Relaxed structures: I4/mcm Mo5Si3(110) on Fm-3m Ar(100)

4 cells of Mo5Si3(110) on 10 of Ar(100), with [1-1-1] along [011]; the film is strained by +2.2% and −1.7% in the plane and +0.0% along its normal. The learned potential PET-MAD placed the film on the substrate, for up to three pairs of terminations. DFT then relaxed up to 6 Å on each side of the interface, with the rest of the substrate held and the rest of the film rigid, and the same atoms of each slab alone.

The strained slab of I4/mcm Mo5Si3(110) alone (80 Mo and 48 Si atoms), relaxed in r2SCAN+rVV10:
128
Lattice="7.3206 0 0 0 18.3016 0 0 0 26.88" pbc="T T F"
Si 5.659 1.197 6.791
Si 3.829 5.772 6.791
Si 1.999 10.347 6.791
Si 0.169 14.923 6.791
Si 1.085 3.484 7.619
Si 6.575 8.059 7.619
Si 4.745 12.635 7.619
Si 2.915 17.21 7.619
Mo 0.7 0.775 7.789
Mo 3.298 1.618 7.789
Mo 6.191 5.35 7.789
Mo 1.468 6.193 7.789
Mo 4.361 9.926 7.789
Mo 6.958 10.768 7.789
Mo 2.531 14.501 7.789
Mo 5.128 15.344 7.789
Mo 6.092 2.756 8.686
Mo 3.397 4.213 8.686
Mo 4.262 7.331 8.686
Mo 1.567 8.789 8.686
Mo 2.432 11.906 8.686
Mo 7.057 13.364 8.686
Mo 0.602 16.482 8.686
Mo 5.227 17.939 8.686
Mo 2.482 0.037 10.024
Mo 1.517 2.355 10.025
Mo 0.652 4.613 10.024
Mo 7.007 6.93 10.025
Mo 6.142 9.188 10.024
Mo 5.177 11.506 10.025
Mo 4.312 13.764 10.024
Mo 3.347 16.081 10.025
Si 7.176 0.426 10.069
Si 4.143 1.967 10.069
Si 5.346 5.001 10.069
Si 2.312 6.543 10.069
Si 3.516 9.577 10.069
Si 0.482 11.118 10.069
Si 1.686 14.152 10.069
Si 5.973 15.694 10.069
Mo 6.144 2.675 11.38
Mo 3.344 4.294 11.38
Mo 4.314 7.25 11.38
Mo 1.514 8.869 11.38
Mo 2.484 11.825 11.38
Mo 7.005 13.444 11.38
Mo 0.654 16.401 11.38
Mo 5.175 18.02 11.38
Si 1.084 3.484 12.315
Si 6.574 8.059 12.315
Si 4.744 12.635 12.315
Si 2.914 17.21 12.315
Mo 0.721 0.747 12.431
Mo 3.279 1.645 12.432
Mo 6.211 5.323 12.431
Mo 1.449 6.22 12.432
Mo 4.381 9.898 12.431
Mo 6.939 10.796 12.432
Mo 2.551 14.474 12.431
Mo 5.109 15.371 12.432
Si 5.658 1.198 13.433
Si 4.743 3.485 13.441
Si 3.828 5.773 13.433
Si 2.913 8.061 13.441
Si 1.998 10.349 13.433
Si 1.082 12.636 13.441
Si 0.168 14.924 13.433
Si 6.573 17.211 13.441
Mo 7.126 3.032 14.443
Mo 2.359 3.934 14.445
Mo 5.296 7.607 14.443
Mo 0.529 8.509 14.445
Mo 3.465 12.183 14.443
Mo 6.02 13.085 14.445
Mo 1.635 16.758 14.443
Mo 4.189 17.66 14.445
Si 1.999 1.196 14.566
Si 0.169 5.772 14.566
Si 5.659 10.347 14.566
Si 3.829 14.923 14.566
Mo 7.057 0.39 15.473
Mo 4.26 2.003 15.477
Mo 5.226 4.965 15.473
Mo 2.43 6.579 15.477
Mo 3.396 9.541 15.473
Mo 0.6 11.154 15.477
Mo 1.566 14.116 15.473
Mo 6.09 15.729 15.477
Mo 2.444 0.059 16.83
Mo 1.552 2.332 16.834
Si 6.243 2.716 16.818
Si 3.248 4.253 16.817
Mo 0.614 4.634 16.83
Mo 7.042 6.907 16.834
Si 4.413 7.291 16.818
Si 1.417 8.828 16.817
Mo 6.105 9.209 16.83
Mo 5.212 11.483 16.834
Si 2.582 11.867 16.818
Si 6.908 13.404 16.817
Mo 4.275 13.785 16.83
Mo 3.382 16.058 16.834
Si 0.752 16.442 16.818
Si 5.078 17.979 16.817
Mo 7.053 0.484 18.203
Mo 4.27 1.905 18.204
Mo 5.223 5.059 18.203
Mo 2.44 6.48 18.204
Mo 3.393 9.634 18.203
Mo 0.61 11.056 18.204
Mo 1.563 14.21 18.203
Mo 6.1 15.631 18.204
Mo 7.112 3.037 19.127
Mo 2.377 3.925 19.125
Mo 5.282 7.612 19.127
Mo 0.546 8.5 19.125
Mo 3.452 12.188 19.127
Mo 6.037 13.076 19.125
Mo 1.621 16.763 19.127
Mo 4.207 17.651 19.125
Si 2.004 1.189 19.193
Si 0.174 5.764 19.193
Si 5.665 10.34 19.193
Si 3.834 14.915 19.193
Si 4.745 3.482 20.078
Si 2.914 8.058 20.078
Si 1.084 12.633 20.078
Si 6.575 17.209 20.078
